Relaxed structures from a DFT study of Fe on Mo's site at the 1/2⟨111⟩ edge dislocation in Mo (Im-3m)

They can include metastable forms and reference structures, such as a clean host or a free molecule. Learned potentials proposed many of the starting structures, and made any amorphous part.

The defect in the dipole's cell (FeMo608, net moment 2.3 μB), relaxed in PBEsol with the first 426 atoms held:
609
Lattice="39.4671 0 0 0.48 30.9928 -2.5555 0 0 7.6665" pbc="T T T"
Mo 0.737 15.525 -1.279
Mo 19.166 15.548 -1.276
Mo 3.352 15.666 -1.283
Mo 16.553 15.688 -1.271
Mo 5.978 15.79 -1.285
Mo 13.926 15.808 -1.269
Mo 8.623 15.868 -1.281
Mo 11.278 15.875 -1.274
Mo 19.305 20.083 -1.265
Mo 3.249 20.169 -1.292
Mo 16.651 20.191 -1.264
Mo 5.921 20.255 -1.288
Mo 8.605 20.305 -1.281
Mo 11.294 20.31 -1.274
Mo 13.979 20.27 -1.267
Mo 3.116 24.606 -1.279
Mo 16.776 24.633 -1.279
Mo 5.853 24.684 -1.278
Mo 8.585 24.732 -1.278
Mo 11.314 24.739 -1.277
Mo 14.043 24.704 -1.277
Mo 19.711 28.874 -1.284
Mo 2.982 28.958 -1.275
Mo 16.897 29.002 -1.282
Mo 5.782 29.067 -1.276
Mo 8.563 29.141 -1.276
Mo 14.105 29.103 -1.283
Mo 11.332 29.156 -1.281
Mo 7.921 9.15 -0.061
Mo 0.536 0.027 -0.001
Mo 17.433 0.123 -0.001
Mo 3.369 0.162 -0.002
Mo 6.193 0.287 -0.003
Mo 14.602 0.259 -0.001
Mo 8.998 0.365 -0.001
Mo 11.792 0.355 -0.001
Mo 26 4.092 0.002
Mo 31.499 4.063 -0.003
Mo 34.255 4.121 -0.004
Mo 23.237 4.174 0.003
Mo 37.024 4.211 -0.005
Mo 0.342 4.321 -0.009
Mo 20.457 4.281 0.006
Mo 3.151 4.448 -0.015
Mo 17.654 4.41 0.012
Mo 6.005 4.602 -0.018
Mo 14.806 4.567 0.015
Mo 11.882 4.737 0
Mo 8.942 4.756 -0.001
Mo 26.061 8.509 -0.007
Mo 28.769 8.474 -0.003
Mo 31.477 8.481 0.001
Mo 34.185 8.527 0.005
Mo 23.36 8.578 -0.009
Mo 36.887 8.604 0.007
Mo 20.668 8.673 -0.008
Mo 39.581 8.703 0.005
Mo 2.783 8.817 0
Mo 17.996 8.785 -0.003
Mo 15.368 8.926 0.015
Mo 5.402 8.957 -0.021
Mo 10.372 9.237 0.008
Mo 28.786 12.909 -0.006
Mo 31.459 12.915 0.003
Mo 26.12 12.958 -0.013
Mo 34.122 12.977 0.009
Mo 23.472 13.054 -0.015
Mo 36.768 13.08 0.011
Mo 20.845 13.179 -0.012
Mo 39.395 13.207 0.009
Mo 2.541 13.349 0.006
Mo 18.233 13.32 -0.008
Mo 5.145 13.5 0.004
Mo 15.631 13.474 -0.004
Mo 7.76 13.626 0.002
Mo 13.021 13.609 -0.001
Mo 10.391 13.67 0
Mo 20.969 17.727 0.007
Mo 39.271 17.75 -0.011
Mo 2.426 17.883 -0.013
Mo 18.353 17.864 0.012
Mo 5.066 17.995 -0.012
Mo 15.719 17.981 0.014
Mo 7.724 18.072 -0.007
Mo 10.396 18.096 0.002
Mo 13.065 18.064 0.01
Mo 2.286 22.367 -0.008
Mo 15.813 22.448 0.007
Mo 18.508 22.36 0.006
Mo 4.986 22.452 -0.007
Mo 7.693 22.509 -0.004
Mo 10.401 22.529 0.001
Mo 13.109 22.507 0.004
Mo 2.124 26.756 0.004
Mo 18.688 26.756 -0.007
Mo 4.898 26.854 0.002
Mo 7.657 26.924 0.001
Mo 10.407 26.95 0
Mo 13.156 26.926 -0.003
Mo 15.914 26.857 -0.004
Mo 12.836 9.119 0.058
Mo 4.847 6.682 1.25
Mo 7.726 6.818 1.226
Mo 22.242 2.038 1.281
Mo 36.157 2.006 1.274
Mo 38.969 2.127 1.272
Mo 19.421 2.17 1.283
Mo 2.33 2.26 1.269
Mo 16.58 2.319 1.285
Mo 5.179 2.408 1.269
Mo 8.033 2.543 1.271
Mo 13.721 2.477 1.281
Mo 10.875 2.571 1.279
Mo 25.12 6.316 1.276
Mo 27.85 6.268 1.276
Mo 30.578 6.262 1.276
Mo 33.309 6.298 1.277
Mo 22.385 6.396 1.278
Mo 36.044 6.367 1.277
Mo 19.643 6.496 1.283
Mo 38.785 6.46 1.275
Mo 2.066 6.567 1.267
Mo 16.886 6.612 1.296
Mo 14.068 6.742 1.31
Mo 11.056 6.852 1.3
Mo 27.882 10.699 1.27
Mo 30.571 10.69 1.277
Mo 33.258 10.725 1.284
Mo 22.534 10.842 1.262
Mo 25.2 10.752 1.264
Mo 35.934 10.801 1.29
Mo 38.594 10.906 1.29
Mo 1.764 11.03 1.288
Mo 19.887 10.957 1.265
Mo 17.268 11.093 1.27
Mo 4.369 11.178 1.281
Mo 14.681 11.264 1.281
Mo 6.945 11.353 1.271
Mo 12.107 11.42 1.286
Mo 9.524 11.462 1.274
Mo 22.646 15.356 1.27
Mo 38.463 15.43 1.279
Mo 20.036 15.499 1.276
Mo 1.608 15.573 1.275
Mo 17.425 15.642 1.284
Mo 4.225 15.71 1.271
Mo 6.857 15.822 1.271
Mo 14.804 15.772 1.287
Mo 9.509 15.879 1.276
Mo 12.163 15.86 1.284
Mo 20.184 20.042 1.288
Mo 1.477 20.097 1.264
Mo 4.138 20.201 1.263
Mo 14.872 20.248 1.29
Mo 17.538 20.157 1.291
Mo 6.814 20.276 1.27
Mo 9.502 20.311 1.276
Mo 12.19 20.302 1.284
Mo 4.029 24.635 1.277
Mo 17.689 24.604 1.276
Mo 6.765 24.704 1.276
Mo 9.495 24.739 1.278
Mo 12.223 24.732 1.278
Mo 14.953 24.684 1.278
Mo 1.106 28.876 1.282
Mo 3.917 28.997 1.28
Mo 17.833 28.961 1.272
Mo 6.712 29.097 1.28
Mo 12.255 29.145 1.275
Mo 15.033 29.074 1.272
Mo 9.486 29.154 1.278
Mo 37.95 4.246 2.55
Mo 1.275 4.361 2.545
Mo 4.096 4.495 2.539
Mo 6.971 4.659 2.537
Mo 26.964 8.493 2.55
Mo 21.564 8.639 2.547
Mo 24.26 8.552 2.547
Mo 6.254 9.014 2.521
Mo 8.748 9.203 2.507
Mo 27.007 12.936 2.544
Mo 24.353 13.019 2.54
Mo 21.718 13.135 2.542
Mo 19.102 13.271 2.546
Mo 0.676 17.796 2.544
Mo 3.303 17.923 2.542
Mo 5.95 18.025 2.544
Mo 3.185 22.398 2.547
Mo 5.887 22.475 2.549
Mo 19.617 26.718 2.547
Mo 1.48 0.072 2.554
Mo 18.378 0.075 2.554
Mo 4.312 0.206 2.554
Mo 15.544 0.216 2.554
Mo 7.13 0.321 2.553
Mo 12.727 0.331 2.556
Mo 9.93 0.373 2.554
Mo 24.16 4.143 2.558
Mo 26.917 4.074 2.557
Mo 32.417 4.078 2.552
Mo 35.176 4.148 2.552
Mo 21.386 4.243 2.561
Mo 18.592 4.365 2.566
Mo 15.761 4.51 2.57
Mo 12.871 4.684 2.567
Mo 9.923 4.78 2.555
Mo 29.671 8.472 2.554
Mo 32.38 8.492 2.558
Mo 35.087 8.55 2.561
Mo 37.787 8.635 2.562
Mo 1.008 8.739 2.56
Mo 18.882 8.746 2.551
Mo 3.665 8.86 2.552
Mo 16.235 8.876 2.562
Mo 13.665 9.045 2.599
Mo 11.18 9.222 2.593
Mo 29.677 12.905 2.552
Mo 32.348 12.93 2.561
Mo 35.006 13.008 2.566
Mo 37.646 13.12 2.566
Mo 0.801 13.253 2.564
Mo 3.409 13.399 2.561
Mo 16.498 13.422 2.551
Mo 6.015 13.547 2.559
Mo 13.892 13.569 2.553
Mo 8.635 13.652 2.557
Mo 11.269 13.661 2.556
Mo 19.227 17.82 2.566
Mo 16.6 17.945 2.569
Mo 13.952 18.041 2.567
Mo 8.614 18.086 2.55
Mo 11.287 18.092 2.56
Mo 19.405 22.326 2.561
Mo 16.712 22.421 2.562
Mo 8.596 22.52 2.553
Mo 11.304 22.526 2.557
Mo 14.012 22.491 2.56
Mo 3.05 26.791 2.558
Mo 16.837 26.826 2.55
Mo 5.819 26.882 2.557
Mo 8.574 26.938 2.556
Mo 11.323 26.948 2.554
Mo 14.074 26.907 2.552
Mo 39.539 30.976 2.555
Mo 23.177 1.997 3.836
Mo 37.092 2.045 3.829
Mo 20.364 2.124 3.837
Mo 0.443 2.17 3.827
Mo 3.277 2.308 3.824
Mo 17.53 2.267 3.84
Mo 14.674 2.425 3.839
Mo 6.132 2.458 3.825
Mo 8.98 2.568 3.826
Mo 11.822 2.555 3.837
Mo 26.031 6.296 3.831
Mo 28.759 6.262 3.831
Mo 31.488 6.269 3.831
Mo 34.22 6.318 3.832
Mo 23.297 6.366 3.832
Mo 36.957 6.397 3.832
Mo 0.233 6.494 3.828
Mo 20.558 6.461 3.835
Mo 2.987 6.605 3.816
Mo 17.809 6.572 3.845
Mo 5.788 6.724 3.801
Mo 8.73 6.847 3.791
Mo 26.093 10.73 3.821
Mo 28.778 10.691 3.827
Mo 31.467 10.697 3.834
Mo 34.152 10.747 3.842
Mo 23.421 10.809 3.817
Mo 36.823 10.834 3.845
Mo 20.767 10.916 3.819
Mo 39.476 10.945 3.845
Mo 18.138 11.045 3.824
Mo 2.636 11.076 3.842
Mo 5.231 11.236 3.833
Mo 15.54 11.203 3.832
Mo 7.805 11.399 3.826
Mo 12.967 11.376 3.841
Mo 10.387 11.468 3.835
Mo 23.518 15.311 3.824
Mo 36.719 15.337 3.837
Mo 20.905 15.451 3.829
Mo 39.334 15.478 3.833
Mo 2.48 15.62 3.828
Mo 18.296 15.595 3.837
Mo 15.679 15.732 3.841
Mo 5.101 15.752 3.825
Mo 7.739 15.848 3.828
Mo 13.045 15.837 3.841
Mo 10.394 15.881 3.835
Mo 2.362 20.134 3.819
Mo 18.423 20.121 3.846
Mo 5.028 20.23 3.821
Mo 15.762 20.221 3.846
Mo 7.709 20.293 3.827
Mo 10.398 20.313 3.834
Mo 13.085 20.288 3.841
Mo 2.202 24.575 3.833
Mo 18.602 24.572 3.83
Mo 4.942 24.661 3.832
Mo 7.675 24.72 3.832
Mo 10.405 24.741 3.833
Mo 13.133 24.72 3.833
Mo 15.864 24.66 3.832
Mo 2.045 28.918 3.836
Mo 18.771 28.919 3.827
Mo 4.851 29.034 3.835
Mo 15.964 29.04 3.828
Mo 7.638 29.122 3.835
Mo 13.179 29.128 3.829
Mo 10.409 29.159 3.832
Mo 15.018 6.695 3.86
Mo 12.106 6.833 3.881
Mo 19.324 0.027 5.11
Mo 2.425 0.117 5.11
Mo 5.254 0.248 5.109
Mo 16.488 0.17 5.109
Mo 8.065 0.348 5.109
Mo 13.663 0.298 5.111
Mo 10.86 0.369 5.109
Mo 25.081 4.116 5.113
Mo 27.834 4.061 5.111
Mo 33.335 4.097 5.107
Mo 22.313 4.207 5.115
Mo 36.099 4.179 5.106
Mo 19.526 4.322 5.119
Mo 38.878 4.283 5.103
Mo 2.211 4.403 5.099
Mo 5.047 4.546 5.093
Mo 16.71 4.458 5.126
Mo 13.843 4.626 5.127
Mo 7.948 4.712 5.099
Mo 10.895 4.772 5.108
Mo 25.16 8.528 5.103
Mo 27.866 8.482 5.106
Mo 30.574 8.474 5.11
Mo 33.283 8.508 5.114
Mo 22.462 8.607 5.102
Mo 35.988 8.576 5.117
Mo 19.774 8.708 5.104
Mo 38.685 8.668 5.117
Mo 1.898 8.776 5.114
Mo 17.114 8.829 5.112
Mo 4.54 8.907 5.101
Mo 14.512 8.981 5.139
Mo 7.095 9.082 5.061
Mo 9.574 9.234 5.087
Mo 27.895 12.919 5.101
Mo 30.568 12.907 5.111
Mo 25.235 12.986 5.096
Mo 33.236 12.951 5.118
Mo 35.888 13.042 5.121
Mo 22.594 13.093 5.096
Mo 19.972 13.224 5.099
Mo 38.521 13.163 5.121
Mo 1.672 13.3 5.119
Mo 4.277 13.45 5.115
Mo 17.365 13.37 5.104
Mo 14.762 13.523 5.107
Mo 6.886 13.59 5.114
Mo 12.146 13.64 5.111
Mo 9.513 13.667 5.112
Mo 1.55 17.84 5.099
Mo 20.099 17.774 5.12
Mo 17.478 17.906 5.124
Mo 4.184 17.96 5.098
Mo 14.837 18.013 5.123
Mo 6.836 18.051 5.101
Mo 9.504 18.094 5.109
Mo 12.177 18.081 5.118
Mo 4.085 22.426 5.103
Mo 17.611 22.392 5.118
Mo 6.79 22.494 5.105
Mo 9.499 22.527 5.11
Mo 12.207 22.519 5.113
Mo 14.913 22.471 5.117
Mo 3.974 26.824 5.113
Mo 17.761 26.792 5.105
Mo 6.739 26.905 5.112
Mo 9.491 26.947 5.111
Mo 12.239 26.94 5.108
Mo 14.993 26.884 5.107
Mo 20.75 30.972 5.11
Mo 12.011 9.179 5.168
Mo 6.746 6.771 6.35
Mo 21.304 2.08 6.392
Mo 38.03 2.085 6.383
Mo 1.385 2.214 6.382
Mo 18.477 2.218 6.394
Mo 4.227 2.357 6.38
Mo 15.628 2.372 6.396
Mo 7.084 2.505 6.384
Mo 12.77 2.521 6.391
Mo 9.927 2.575 6.386
Mo 24.209 6.34 6.387
Mo 26.94 6.28 6.386
Mo 29.668 6.26 6.387
Mo 32.398 6.281 6.387
Mo 35.132 6.341 6.387
Mo 21.472 6.427 6.389
Mo 37.871 6.428 6.387
Mo 1.149 6.53 6.381
Mo 18.727 6.533 6.397
Mo 3.913 6.644 6.367
Mo 15.956 6.653 6.412
Mo 13.098 6.794 6.433
Mo 9.837 6.851 6.375
Mo 26.987 10.712 6.378
Mo 29.674 10.688 6.385
Mo 32.363 10.709 6.392
Mo 24.31 10.779 6.374
Mo 35.044 10.772 6.399
Mo 21.649 10.878 6.373
Mo 37.71 10.868 6.401
Mo 0.888 10.987 6.401
Mo 19.011 11 6.377
Mo 3.505 11.125 6.396
Mo 16.403 11.146 6.383
Mo 6.089 11.297 6.385
Mo 13.826 11.325 6.396
Mo 8.665 11.438 6.381
Mo 11.248 11.452 6.396
Mo 21.775 15.403 6.383
Mo 37.592 15.383 6.391
Mo 27.108 19.627 -1.286
Mo 29.689 19.552 -1.281
Mo 32.257 19.618 -1.272
Mo 24.532 19.794 -1.278
Mo 34.841 19.763 -1.275
Mo 37.436 19.925 -1.287
Mo 21.934 19.952 -1.27
Mo 0.596 20.057 -1.291
Mo 27.974 24.16 -1.344
Mo 25.059 24.301 -1.309
Mo 22.266 24.426 -1.295
Mo 37.086 24.396 -1.262
Mo 19.516 24.538 -1.283
Mo 39.839 24.509 -1.274
Mo 28.253 28.438 -1.289
Mo 31.094 28.425 -1.276
Mo 33.934 28.534 -1.277
Mo 25.404 28.57 -1.287
Mo 22.548 28.73 -1.287
Mo 36.794 28.692 -1.271
Mo 39.63 28.832 -1.273
Mo 31.34 24.146 -1.24
Mo 34.281 24.273 -1.243
Mo 28.751 4.052 -0.001
Mo 26.184 17.435 0.003
Mo 28.805 17.351 -0.001
Mo 31.434 17.36 -0.001
Mo 34.052 17.46 -0.005
Mo 23.575 17.575 0.003
Mo 36.662 17.603 -0.006
Mo 28.889 21.786 -0.035
Mo 26.401 21.949 -0.045
Mo 33.821 21.986 0.04
Mo 23.835 22.121 -0.011
Mo 36.409 22.14 0.005
Mo 21.19 22.252 0.002
Mo 39.065 22.263 -0.005
Mo 30.151 26.214 -0.009
Mo 27.209 26.306 -0.02
Mo 33.095 26.33 0.014
Mo 24.316 26.486 -0.019
Mo 35.975 26.504 0.014
Mo 21.484 26.634 -0.013
Mo 38.798 26.641 0.009
Mo 30.144 30.621 -0.004
Mo 27.349 30.666 -0.004
Mo 32.943 30.676 -0.001
Mo 24.532 30.781 -0.001
Mo 35.761 30.794 -0.002
Mo 21.697 30.923 -0.001
Mo 38.594 30.93 -0.001
Mo 31.327 21.801 0.057
Mo 26.012 24.253 1.235
Mo 30.587 1.845 1.275
Mo 25.042 1.925 1.28
Mo 27.82 1.853 1.279
Mo 33.361 1.903 1.273
Mo 27.911 15.143 1.272
Mo 30.563 15.129 1.278
Mo 25.27 15.229 1.268
Mo 33.212 15.184 1.284
Mo 35.844 15.293 1.283
Mo 27.974 19.596 1.274
Mo 30.544 19.562 1.289
Mo 25.39 19.732 1.271
Mo 33.124 19.654 1.286
Mo 35.702 19.823 1.275
Mo 22.803 19.903 1.283
Mo 38.309 19.972 1.267
Mo 29.028 24.152 1.254
Mo 32.333 24.18 1.347
Mo 35.224 24.317 1.305
Mo 23.189 24.385 1.256
Mo 38.006 24.435 1.289
Mo 1.288 24.542 1.279
Mo 20.431 24.503 1.27
Mo 29.198 28.423 1.267
Mo 26.361 28.515 1.271
Mo 32.042 28.455 1.28
Mo 34.891 28.589 1.283
Mo 23.498 28.678 1.268
Mo 37.742 28.741 1.284
Mo 20.655 28.828 1.27
Mo 37.53 17.653 2.548
Mo 27.229 21.878 2.493
Mo 24.699 22.069 2.537
Mo 0.491 22.299 2.549
Mo 31.134 26.247 2.542
Mo 25.273 26.426 2.535
Mo 22.424 26.587 2.54
Mo 29.666 4.049 2.554
Mo 29.682 17.344 2.557
Mo 27.056 17.398 2.557
Mo 32.308 17.384 2.554
Mo 24.442 17.523 2.558
Mo 34.924 17.504 2.551
Mo 21.839 17.678 2.561
Mo 29.688 21.871 2.576
Mo 32.152 21.854 2.623
Mo 34.672 22.04 2.58
Mo 22.075 22.213 2.555
Mo 37.29 22.185 2.555
Mo 28.21 26.253 2.558
Mo 34.065 26.394 2.572
Mo 36.92 26.553 2.568
Mo 39.732 26.681 2.562
Mo 28.283 30.642 2.553
Mo 31.075 30.63 2.553
Mo 25.474 30.737 2.553
Mo 33.88 30.711 2.555
Mo 36.704 30.839 2.554
Mo 22.643 30.875 2.554
Mo 28.743 1.842 3.833
Mo 25.971 1.894 3.835
Mo 31.511 1.858 3.829
Mo 34.291 1.933 3.829
Mo 28.795 15.13 3.828
Mo 31.447 15.139 3.836
Mo 26.148 15.194 3.824
Mo 34.092 15.216 3.839
Mo 28.832 19.578 3.826
Mo 31.4 19.594 3.844
Mo 26.246 19.671 3.825
Mo 33.982 19.702 3.838
Mo 23.669 19.85 3.835
Mo 36.567 19.875 3.828
Mo 21.06 19.998 3.843
Mo 39.185 20.016 3.821
Mo 26.985 24.195 3.778
Fe 30.283 24.195 3.81
Mo 24.125 24.346 3.805
Mo 21.347 24.465 3.822
Mo 38.925 24.472 3.839
Mo 30.147 28.416 3.831
Mo 27.308 28.472 3.823
Mo 32.988 28.491 3.837
Mo 24.45 28.624 3.823
Mo 35.844 28.641 3.839
Mo 21.599 28.78 3.825
Mo 38.688 28.787 3.838
Mo 33.321 24.22 3.878
Mo 36.156 24.358 3.856
Mo 30.582 4.053 5.108
Mo 30.558 17.347 5.109
Mo 27.93 17.368 5.111
Mo 33.181 17.419 5.108
Mo 25.312 17.477 5.113
Mo 22.707 17.627 5.115
Mo 35.793 17.551 5.106
Mo 38.4 17.702 5.102
Mo 28.058 21.808 5.063
Mo 30.51 21.872 5.12
Mo 25.558 22.014 5.079
Mo 35.539 22.091 5.123
Mo 22.959 22.169 5.107
Mo 38.176 22.226 5.108
Mo 1.388 22.334 5.104
Mo 20.299 22.29 5.115
Mo 29.181 26.212 5.105
Mo 32.101 26.27 5.104
Mo 26.236 26.369 5.088
Mo 35.022 26.449 5.126
Mo 23.367 26.539 5.093
Mo 37.861 26.598 5.122
Mo 1.195 26.72 5.116
Mo 20.549 26.677 5.1
Mo 29.215 30.624 5.107
Mo 26.413 30.698 5.108
Mo 32.008 30.65 5.109
Mo 23.588 30.827 5.11
Mo 34.82 30.751 5.11
Mo 37.648 30.884 5.11
Mo 32.989 21.913 5.174
Mo 29.665 1.84 6.387
Mo 26.896 1.87 6.39
Mo 32.435 1.877 6.384
Mo 24.111 1.959 6.391
Mo 35.222 1.967 6.385
Mo 29.679 15.126 6.387
Mo 27.029 15.166 6.38
Mo 32.331 15.157 6.392
Mo 24.394 15.267 6.379
Mo 34.969 15.253 6.395
